Relaxed surfaces of Co2As2O7 (P21/c)

Miller indices refer to the conventional cell with roughly a = 6.5 Å, b = 8.3 Å, c = 9.3 Å, beta = 100.4°. A slab's termination, or an adsorbate's site, needn't be the most stable one. Unless it was free, the lattice is the bulk crystal's, which may come from another functional.

A (010) slab with O2H added as an adsorbate (16 As, 16 Co, 1 H and 58 O atoms, net moment 1 μB), relaxed in r2SCAN with the first 22 atoms held:
91
Lattice="9.3952 0 0 -2.7824 12.9453 0 0 0 24.3447" pbc="T T F"
O 5.752 1.851 5.384
O 4.362 8.324 5.383
As 5.514 2.181 6.933
As 4.123 8.652 6.932
O 5.119 3.793 7.391
O 3.728 10.263 7.392
O -0.759 5.466 7.722
O -2.151 11.939 7.723
O 4.637 1.001 7.823
O 7.286 2.363 7.762
O 3.247 7.472 7.822
O 5.896 8.835 7.762
Co 6.885 4.606 7.933
O 1.947 4.688 7.857
Co 3.844 5.376 7.901
Co 5.493 11.079 7.933
O 0.555 11.161 7.857
Co 2.453 11.85 7.9
O 5.741 6.236 8.112
O 4.35 12.709 8.112
As 0.613 5.298 8.639
As -0.779 11.771 8.639
As 7.434 1.164 9.006
As 6.029 7.635 9.016
O 2.376 0.267 9.478
O 0.991 6.725 9.506
O 8.921 1.225 9.783
Co 1.434 2.012 9.796
O 7.507 7.683 9.819
Co 4.276 0.967 9.86
O 3.343 2.837 9.896
O 0.286 4.007 9.911
O 6.961 4.405 9.906
O 3.78 5.533 9.92
Co 2.879 7.438 9.872
Co 0.026 8.449 9.898
O -1.093 10.483 9.932
O 5.566 10.846 9.887
O 1.92 9.289 9.98
O 2.288 11.975 9.967
O 6.185 1.566 10.096
O 4.773 8.04 10.11
As 3.554 4.193 10.906
As 6.807 10.642 10.947
As 8.212 4.188 10.952
As 2.128 10.648 10.987
O 1.465 1.627 11.724
O 0.062 8.047 11.825
O 8.03 2.821 11.947
O 2.279 4.415 11.922
O 6.593 9.277 11.94
O -2.363 11.993 11.918
Co 8.997 0.972 11.998
O 4.212 1.274 12.034
Co 6.139 1.98 12.024
O 5.019 4.004 11.958
O -0.946 5.505 11.967
Co 4.712 8.441 12.049
O 3.647 10.504 11.954
Co 7.571 7.417 12.051
O 0.917 10.768 12.103
O 2.784 7.767 12.191
O 7.136 0.276 12.399
O 5.684 6.709 12.462
As 2.719 1.199 12.8
As 1.287 7.668 12.957
As 3.959 11.79 13.248
As 5.349 5.252 13.293
O -0.349 12.721 13.626
O 1.051 6.206 13.77
Co 2.179 4.588 13.874
Co -2.272 11.855 13.93
Co -0.853 5.332 13.99
Co 0.789 11.126 14.043
O 0.019 0.996 14.064
O 2.528 2.405 14.051
O 6.684 4.619 14.051
O -1.407 7.415 14.082
O 5.26 11.156 14.054
O 2.543 12.009 14.061
O 3.955 5.334 14.183
O 1.045 8.822 14.246
O -1.079 10.248 14.189
O 0.451 3.777 14.638
As -0.732 8.737 14.945
As 0.886 2.15 14.975
O 0.631 11.421 15.826
O 0.923 12.694 16.227
H 2.827 0.187 16.343
O 1.313 1.644 16.447
O -0.699 8.607 16.54

A (010) slab with O2H added as an adsorbate (16 As, 16 Co, 1 H and 58 O atoms, net moment 1 μB), relaxed in r2SCAN with the first 22 atoms held:
91
Lattice="9.3952 0 0 -2.7824 12.9453 0 0 0 24.3447" pbc="T T F"
O 5.752 1.851 5.384
O 4.362 8.324 5.383
As 5.514 2.181 6.933
As 4.123 8.652 6.932
O 5.119 3.793 7.391
O 3.728 10.263 7.392
O -0.759 5.466 7.722
O -2.151 11.939 7.723
O 4.637 1.001 7.823
O 7.286 2.363 7.762
O 3.247 7.472 7.822
O 5.896 8.835 7.762
Co 6.885 4.606 7.933
O 1.947 4.688 7.857
Co 3.844 5.376 7.901
Co 5.493 11.079 7.933
O 0.555 11.161 7.857
Co 2.453 11.85 7.9
O 5.741 6.236 8.112
O 4.35 12.709 8.112
As 0.613 5.298 8.639
As -0.779 11.771 8.639
As 7.429 1.164 9.01
As 6.029 7.635 9.012
O 2.378 0.259 9.492
O 0.988 6.728 9.504
O 8.914 1.224 9.796
Co 1.435 1.993 9.843
O 7.51 7.677 9.809
Co 4.276 0.958 9.872
O 3.343 2.82 9.904
O 0.278 4.007 9.913
O 6.948 4.396 9.9
O 3.771 5.528 9.918
Co 2.877 7.443 9.866
Co 0.023 8.462 9.869
O -1.088 10.472 9.92
O 5.581 10.863 9.896
O 1.908 9.298 9.976
O 2.312 11.984 9.952
O 6.178 1.566 10.102
O 4.774 8.045 10.104
As 3.548 4.185 10.901
As 8.199 4.18 10.945
As 6.826 10.648 10.95
As 2.114 10.665 10.978
O 1.472 1.611 11.775
O 0.044 8.058 11.803
O 8.014 2.818 11.946
O 2.268 4.391 11.913
O 6.614 9.271 11.926
O 3.642 10.488 11.94
O -2.314 11.995 11.918
Co 8.994 0.966 12.01
Co 6.13 1.968 12.036
O 5.011 4.016 11.951
O -0.967 5.508 11.951
Co 7.557 7.404 12.021
Co 4.716 8.471 12.032
O 4.199 1.294 12.116
O 2.787 7.752 12.143
O 0.911 10.86 12.085
O 7.132 0.255 12.397
O 5.673 6.728 12.461
As 2.706 1.203 12.887
As 1.291 7.645 12.896
As 3.996 11.754 13.243
As 5.318 5.268 13.282
O 1.041 6.208 13.731
O -0.337 12.723 13.725
Co 2.152 4.571 13.862
Co -2.253 11.885 13.939
O 6.645 4.633 14.049
Co -0.889 5.326 13.965
O 5.321 11.1 13.991
O -0.007 0.988 14.073
O 2.465 2.406 14.138
O -1.429 7.402 14.114
Co 0.825 11.129 14.109
O 3.917 5.355 14.16
O 1.041 8.816 14.18
O -1.122 10.24 14.242
O 2.642 11.888 14.158
O 0.367 3.808 14.472
As -0.698 8.728 14.876
As 0.754 2.213 14.996
O 0.8 11.484 16.03
O -0.516 8.643 16.49
O 0.947 1.94 16.56
H 0.121 9.939 16.921
O 0.52 10.864 17.169

A (010) slab with O2H added as an adsorbate (16 As, 16 Co, 1 H and 58 O atoms, net moment 1 μB), relaxed in r2SCAN with the first 22 atoms held:
91
Lattice="9.3952 0 0 -2.7824 12.9453 0 0 0 24.3447" pbc="T T F"
O 5.752 1.851 5.384
O 4.362 8.324 5.383
As 5.514 2.181 6.933
As 4.123 8.652 6.932
O 5.119 3.793 7.391
O 3.728 10.263 7.392
O -0.759 5.466 7.722
O -2.151 11.939 7.723
O 4.637 1.001 7.823
O 7.286 2.363 7.762
O 3.247 7.472 7.822
O 5.896 8.835 7.762
Co 6.885 4.606 7.933
O 1.947 4.688 7.857
Co 3.844 5.376 7.901
Co 5.493 11.079 7.933
O 0.555 11.161 7.857
Co 2.453 11.85 7.9
O 5.741 6.236 8.112
O 4.35 12.709 8.112
As 0.613 5.298 8.639
As -0.779 11.771 8.639
As 7.429 1.164 9.011
As 6.032 7.635 9.012
O 2.381 0.259 9.49
O 0.989 6.731 9.5
O 8.916 1.225 9.793
Co 1.438 1.996 9.838
O 7.511 7.682 9.81
Co 4.277 0.959 9.873
O 3.351 2.817 9.899
O 0.277 4.01 9.915
O 6.945 4.393 9.897
O 3.776 5.523 9.917
Co 2.878 7.436 9.869
Co 0.022 8.461 9.874
O -1.09 10.48 9.93
O 5.569 10.84 9.886
O 1.907 9.305 10.001
O 2.323 11.984 9.957
O 6.18 1.563 10.107
O 4.776 8.038 10.102
As 3.557 4.18 10.901
As 8.194 4.182 10.945
As 6.812 10.646 10.946
As 2.135 10.672 10.991
O 1.468 1.616 11.766
O 0.058 8.059 11.804
O 8.006 2.82 11.946
O 2.278 4.378 11.915
O -0.976 5.511 11.949
O 6.603 9.273 11.93
O -2.372 12.002 11.909
Co 8.983 0.976 11.999
Co 6.123 1.966 12.044
O 5.022 4.014 11.951
Co 7.568 7.416 12.035
Co 4.719 8.447 12.032
O 3.652 10.481 11.962
O 4.191 1.299 12.121
O 2.801 7.718 12.118
O 0.926 10.916 12.094
O 7.116 0.252 12.415
O 5.684 6.724 12.47
As 2.693 1.215 12.887
As 1.309 7.62 12.886
As 5.324 5.263 13.287
As 4.006 11.752 13.267
O 1.046 6.18 13.707
O -0.357 12.733 13.72
Co 2.157 4.553 13.868
Co -2.224 11.87 13.928
Co -0.889 5.335 13.966
O 5.336 11.125 14.037
O -0.024 1.004 14.054
O 2.452 2.412 14.142
O 6.65 4.632 14.059
O -1.402 7.415 14.115
O -1.03 10.224 14.086
Co 0.842 11.132 14.054
O 3.921 5.345 14.16
O 1.105 8.775 14.177
O 2.635 11.879 14.163
O 0.357 3.813 14.482
As -0.649 8.747 14.856
As 0.729 2.214 14.995
O 0.633 11.428 15.804
O -0.481 8.727 16.467
O 0.922 1.926 16.556
O 1.386 10.613 16.599
H 0.742 9.858 16.772

A (010) slab (16 As, 16 Co and 56 O atoms), relaxed in r2SCAN with the first 22 atoms held:
88
Lattice="9.3952 0 0 -2.7824 12.9453 0 0 0 24.3447" pbc="T T F"
O 5.752 1.851 5.384
O 4.362 8.324 5.383
As 5.514 2.181 6.933
As 4.123 8.652 6.932
O 5.119 3.793 7.391
O 3.728 10.263 7.392
O -0.759 5.466 7.722
O -2.151 11.939 7.723
O 4.637 1.001 7.823
O 7.286 2.363 7.762
O 3.247 7.472 7.822
O 5.896 8.835 7.762
Co 6.885 4.606 7.933
O 1.947 4.688 7.857
Co 3.844 5.376 7.901
Co 5.493 11.079 7.933
O 0.555 11.161 7.857
Co 2.453 11.85 7.9
O 5.741 6.236 8.112
O 4.35 12.709 8.112
As 0.613 5.298 8.639
As -0.779 11.771 8.639
As 7.424 1.162 9.013
As 6.034 7.635 9.013
O 2.383 0.255 9.498
O 0.991 6.728 9.499
O 8.905 1.216 9.811
O 7.513 7.687 9.812
Co 4.276 0.957 9.867
Co 1.425 1.989 9.856
O 3.338 2.813 9.915
O 0.275 4.006 9.916
O 6.949 4.398 9.903
O 3.775 5.52 9.922
Co 2.885 7.429 9.866
Co 0.033 8.461 9.857
O 1.946 9.287 9.916
O -1.118 10.478 9.915
O 5.555 10.869 9.903
O 2.382 11.993 9.921
O 6.173 1.569 10.108
O 4.781 8.04 10.107
As 3.549 4.18 10.909
As 2.156 10.654 10.909
As 8.196 4.184 10.955
As 6.803 10.656 10.954
O 1.444 1.6 11.784
O 0.054 8.072 11.784
O 7.996 2.816 11.949
O 2.267 4.384 11.919
O 6.606 9.289 11.949
O 0.871 10.859 11.914
Co 8.958 0.961 12.034
Co 6.103 1.98 12.042
O 5.013 4.013 11.961
O -0.965 5.514 11.956
Co 7.57 7.433 12.036
Co 4.713 8.45 12.04
O 3.619 10.487 11.962
O -2.361 11.987 11.954
O 4.173 1.289 12.128
O 2.784 7.761 12.127
O 7.069 0.257 12.467
O 5.681 6.729 12.466
As 2.678 1.21 12.9
As 1.29 7.681 12.899
As 5.321 5.273 13.292
As 3.927 11.747 13.293
O 1.044 6.247 13.74
O -0.35 12.723 13.744
Co 2.141 4.597 13.861
Co 0.746 11.075 13.857
Co -0.895 5.388 13.98
Co -2.288 11.86 13.98
O -0.022 0.994 14.087
O 2.443 2.412 14.147
O 6.65 4.651 14.063
O -1.408 7.466 14.088
O 1.057 8.883 14.148
O 5.257 11.126 14.066
O 3.914 5.363 14.158
O 2.521 11.838 14.16
O 0.349 3.829 14.453
O -1.038 10.301 14.455
As 0.724 2.239 14.998
As -0.66 8.711 14.999
O 0.916 1.973 16.564
O -0.467 8.448 16.565
